Relaxed surfaces of Ni4Sr3 (P-3m1)

Miller indices refer to the conventional cell with roughly a = 4.1 Å, c = 25.2 Å. A slab's termination, or an adsorbate's site, needn't be the most stable one. Unless it was free, the lattice is the bulk crystal's, which may come from another functional.

A (0001) slab (8 Ni and 6 Sr atoms), relaxed in RPBE with the first 7 atoms held:
14
Lattice="4.0555 0 0 -2.0278 3.5122 0 0 0 36.8571" pbc="T T F"
Sr 0 0 11.82
Sr 0 2.341 15.577
Ni 2.028 1.171 17.668
Ni 0 0 18.04
Ni 0 2.341 18.422
Sr 2.028 1.171 20.504
Sr 0 2.341 24.23
Sr 0 0 7.674
Ni 2.028 1.171 9.708
Ni 0 2.341 9.712
Ni 2.028 1.171 26.329
Ni 0 0 26.735
Ni 0 2.341 27.11
Sr 2.028 1.171 29.173

A (0001) slab (8 Ni and 6 Sr atoms), relaxed in RPBE with the first 8 atoms held:
14
Lattice="4.0555 0 0 -2.0278 3.5122 0 0 0 36.8571" pbc="T T F"
Sr 0 0 6.424
Ni 2.028 1.171 8.457
Ni 0 2.341 8.462
Sr 0 0 10.57
Sr 0 2.341 14.327
Ni 2.028 1.171 16.418
Ni 0 0 16.79
Ni 0 2.341 17.172
Sr 2.028 1.171 19.277
Sr 0 2.341 23.179
Ni 2.028 1.171 25.269
Ni 0 0 25.673
Ni 0 2.341 26.055
Sr 2.028 1.171 28.114

A (0001) slab with H added as an adsorbate (1 H, 24 Ni and 18 Sr atoms), relaxed in RPBE with the first 24 atoms held:
43
Lattice="0 7.0244 0 -6.0833 3.5122 0 0 0 36.8571" pbc="T T F"
Sr 0 0 6.424
Sr -2.028 3.512 6.424
Sr -4.056 7.024 6.424
Ni -2.028 1.171 8.457
Ni -4.056 2.341 8.462
Ni 0 2.341 8.462
Ni -4.056 4.683 8.457
Ni 0 4.683 8.457
Ni -2.028 5.854 8.462
Sr 0 0 10.57
Sr -2.028 3.512 10.57
Sr -4.056 7.024 10.57
Sr -4.056 2.341 14.327
Sr 0 2.341 14.327
Sr -2.028 5.854 14.327
Ni -2.028 1.171 16.418
Ni -4.056 4.683 16.418
Ni 0 4.683 16.418
Ni 0 0 16.79
Ni -2.028 3.512 16.79
Ni -4.056 7.024 16.79
Ni -4.056 2.341 17.172
Ni 0 2.341 17.172
Ni -2.028 5.854 17.172
Sr -2.031 1.173 19.278
Sr -4.057 4.685 19.278
Sr -0.003 4.683 19.278
Sr -4.089 2.361 23.201
Sr -0.032 2.36 23.2
Sr -2.06 5.873 23.2
Ni -2.074 1.197 25.31
Ni -4.078 4.709 25.31
Ni -0.034 4.689 25.31
Ni -0.034 0.02 25.529
Ni -2.062 3.532 25.748
Ni -4.09 7.044 25.748
Ni -0.035 2.349 26.066
Ni -4.101 2.368 26.066
Ni -2.051 5.88 26.066
Sr -1.964 1.134 28.172
Sr -4.19 4.646 28.172
Sr -0.035 4.818 28.172
H -0.035 0.02 29.273

A (0001) slab with H added as an adsorbate (1 H, 24 Ni and 18 Sr atoms), relaxed in RPBE with the first 21 atoms held:
43
Lattice="0 7.0244 0 -6.0833 3.5122 0 0 0 36.8571" pbc="T T F"
Sr -2.028 1.171 6.434
Sr -4.056 4.683 6.434
Sr 0 4.683 6.434
Ni -4.056 2.341 8.497
Ni 0 2.341 8.497
Ni -2.028 5.854 8.497
Ni 0 0 8.872
Ni -2.028 3.512 8.872
Ni -4.056 7.024 8.872
Ni -2.028 1.171 9.278
Ni -4.056 4.683 9.278
Ni 0 4.683 9.278
Sr -4.056 2.341 11.377
Sr 0 2.341 11.377
Sr -2.028 5.854 11.377
Sr -2.028 1.171 15.103
Sr -4.056 4.683 15.103
Sr 0 4.683 15.103
Ni -4.056 2.341 17.185
Ni 0 2.341 17.185
Ni -2.028 5.854 17.185
Ni 0 0 17.586
Ni -2.028 3.512 17.586
Ni -4.056 7.024 17.586
Ni -2.028 1.171 17.954
Ni -4.056 4.683 17.954
Ni 0 4.683 17.954
Sr -0.004 2.339 20.068
Sr -2.032 5.852 20.068
Sr -4.059 9.364 20.068
Sr -2.08 3.482 24.019
Sr -4.088 6.994 24.019
Sr -0.042 7.011 24.019
Ni -0.044 4.657 26.013
Ni -0.044 2.307 26.11
Ni -2.079 5.833 26.11
Ni -4.092 9.345 26.111
Ni -4.099 4.658 26.154
Ni -2.072 8.17 26.154
Sr -1.962 3.55 28.185
Sr -0.045 6.872 28.185
Sr -4.21 7.062 28.185
H -0.044 4.657 29.415

A (0001) slab with CO added as an adsorbate (1 C, 24 Ni, 1 O and 18 Sr atoms), relaxed in RPBE with the first 21 atoms held:
44
Lattice="0 7.0244 0 -6.0833 3.5122 0 0 0 36.8571" pbc="T T F"
Sr -2.028 1.171 6.434
Sr -4.056 4.683 6.434
Sr 0 4.683 6.434
Ni -4.056 2.341 8.497
Ni 0 2.341 8.497
Ni -2.028 5.854 8.497
Ni 0 0 8.872
Ni -2.028 3.512 8.872
Ni -4.056 7.024 8.872
Ni -2.028 1.171 9.278
Ni -4.056 4.683 9.278
Ni 0 4.683 9.278
Sr -4.056 2.341 11.377
Sr 0 2.341 11.377
Sr -2.028 5.854 11.377
Sr -2.028 1.171 15.103
Sr -4.056 4.683 15.103
Sr 0 4.683 15.103
Ni -4.056 2.341 17.185
Ni 0 2.341 17.185
Ni -2.028 5.854 17.185
Ni 0 0 17.58
Ni -2.028 3.512 17.58
Ni -4.055 7.024 17.58
Ni -2.028 1.171 17.955
Ni -4.056 4.683 17.955
Ni 0 4.683 17.955
Sr -4.056 2.342 20.065
Sr 0 2.342 20.065
Sr -2.028 5.853 20.065
Sr -6.079 3.509 24.018
Sr -2.028 3.518 24.018
Sr -4.06 7.022 24.018
Ni -2.028 1.171 26.059
Ni -4.059 2.343 26.114
Ni -4.056 4.683 26.139
Ni 0 4.683 26.139
Ni -2.028 5.85 26.114
Ni -6.08 5.856 26.114
Sr -0.05 0.029 28.164
Sr -2.028 3.455 28.164
Sr -4.006 7.053 28.164
C -2.028 1.171 30.234
O -2.028 1.171 31.41

A (0001) slab with CO added as an adsorbate (1 C, 24 Ni, 1 O and 18 Sr atoms), relaxed in RPBE with the first 21 atoms held:
44
Lattice="0 7.0244 0 -6.0833 3.5122 0 0 0 36.8571" pbc="T T F"
Sr -2.028 1.171 6.434
Sr -4.056 4.683 6.434
Sr 0 4.683 6.434
Ni -4.056 2.341 8.497
Ni 0 2.341 8.497
Ni -2.028 5.854 8.497
Ni 0 0 8.872
Ni -2.028 3.512 8.872
Ni -4.056 7.024 8.872
Ni -2.028 1.171 9.278
Ni -4.056 4.683 9.278
Ni 0 4.683 9.278
Sr -4.056 2.341 11.377
Sr 0 2.341 11.377
Sr -2.028 5.854 11.377
Sr -2.028 1.171 15.103
Sr -4.056 4.683 15.103
Sr 0 4.683 15.103
Ni -4.056 2.341 17.185
Ni 0 2.341 17.185
Ni -2.028 5.854 17.185
Ni 0 0 17.585
Ni -2.028 3.512 17.585
Ni -4.056 7.024 17.584
Ni -2.028 1.171 17.954
Ni -4.056 4.683 17.955
Ni 0 4.683 17.954
Sr -4.056 2.342 20.067
Sr -0.001 2.342 20.067
Sr -2.028 5.854 20.067
Sr -0.014 0.011 24.018
Sr -2.032 3.523 24.018
Sr -4.065 7.035 24.015
Ni -2.035 1.18 26.129
Ni -0.01 2.355 26.125
Ni -4.064 4.701 26.086
Ni -0.01 4.692 26.128
Ni -2.035 5.866 26.125
Ni -4.064 9.37 26.085
Sr -6.026 3.524 28.15
Sr -2.1 3.524 28.15
Sr -4.064 7.033 28.178
C -4.072 3.569 30.356
O -4.052 3.577 31.527

A (0001) slab with CO added as an adsorbate (1 C, 24 Ni, 1 O and 18 Sr atoms), relaxed in RPBE with the first 24 atoms held:
44
Lattice="0 7.0244 0 -6.0833 3.5122 0 0 0 36.8571" pbc="T T F"
Sr 0 0 6.424
Sr -2.028 3.512 6.424
Sr -4.056 7.024 6.424
Ni -2.028 1.171 8.457
Ni -4.056 2.341 8.462
Ni 0 2.341 8.462
Ni -4.056 4.683 8.457
Ni 0 4.683 8.457
Ni -2.028 5.854 8.462
Sr 0 0 10.57
Sr -2.028 3.512 10.57
Sr -4.056 7.024 10.57
Sr -4.056 2.341 14.327
Sr 0 2.341 14.327
Sr -2.028 5.854 14.327
Ni -2.028 1.171 16.418
Ni -4.056 4.683 16.418
Ni 0 4.683 16.418
Ni 0 0 16.79
Ni -2.028 3.512 16.79
Ni -4.056 7.024 16.79
Ni -4.056 2.341 17.172
Ni 0 2.341 17.172
Ni -2.028 5.854 17.172
Sr -2.03 1.174 19.278
Sr -4.057 4.686 19.278
Sr -0.002 4.685 19.278
Sr -4.082 2.382 23.199
Sr -0.026 2.38 23.198
Sr -2.053 5.894 23.198
Ni -2.056 1.214 25.295
Ni -4.082 4.726 25.295
Ni -0.028 4.724 25.295
Ni -0.027 0.042 25.641
Ni -2.056 3.555 25.705
Ni -4.084 7.067 25.705
Ni -4.083 2.384 26.081
Ni -0.028 2.383 26.08
Ni -2.055 5.897 26.08
Sr -2.02 1.193 28.145
Sr -4.119 4.706 28.146
Sr -0.028 4.767 28.146
C -0.034 0.049 30.149
O -0.029 0.046 31.325

A (0001) slab with CO added as an adsorbate (1 C, 24 Ni, 1 O and 18 Sr atoms), relaxed in RPBE with the first 24 atoms held:
44
Lattice="0 7.0244 0 -6.0833 3.5122 0 0 0 36.8571" pbc="T T F"
Sr 0 0 6.424
Sr -2.028 3.512 6.424
Sr -4.056 7.024 6.424
Ni -2.028 1.171 8.457
Ni -4.056 2.341 8.462
Ni 0 2.341 8.462
Ni -4.056 4.683 8.457
Ni 0 4.683 8.457
Ni -2.028 5.854 8.462
Sr 0 0 10.57
Sr -2.028 3.512 10.57
Sr -4.056 7.024 10.57
Sr -4.056 2.341 14.327
Sr 0 2.341 14.327
Sr -2.028 5.854 14.327
Ni -2.028 1.171 16.418
Ni -4.056 4.683 16.418
Ni 0 4.683 16.418
Ni 0 0 16.79
Ni -2.028 3.512 16.79
Ni -4.056 7.024 16.79
Ni -4.056 2.341 17.172
Ni 0 2.341 17.172
Ni -2.028 5.854 17.172
Sr -2.028 1.171 19.278
Sr -4.056 4.683 19.278
Sr 0 4.683 19.278
Sr -4.056 2.344 23.198
Sr -6.081 5.852 23.198
Sr -2.03 5.852 23.198
Ni -2.028 1.171 25.3
Ni -4.056 4.683 25.265
Ni 0 4.683 25.3
Ni -6.082 3.513 25.702
Ni -2.029 3.513 25.702
Ni -4.056 7.023 25.702
Ni -0.004 2.344 26.077
Ni -2.024 5.856 26.077
Ni -4.056 9.362 26.077
Sr -2.028 1.171 28.149
Sr -4.056 4.683 28.114
Sr 0 4.683 28.149
C -4.056 4.683 30.941
O -4.056 4.683 32.096
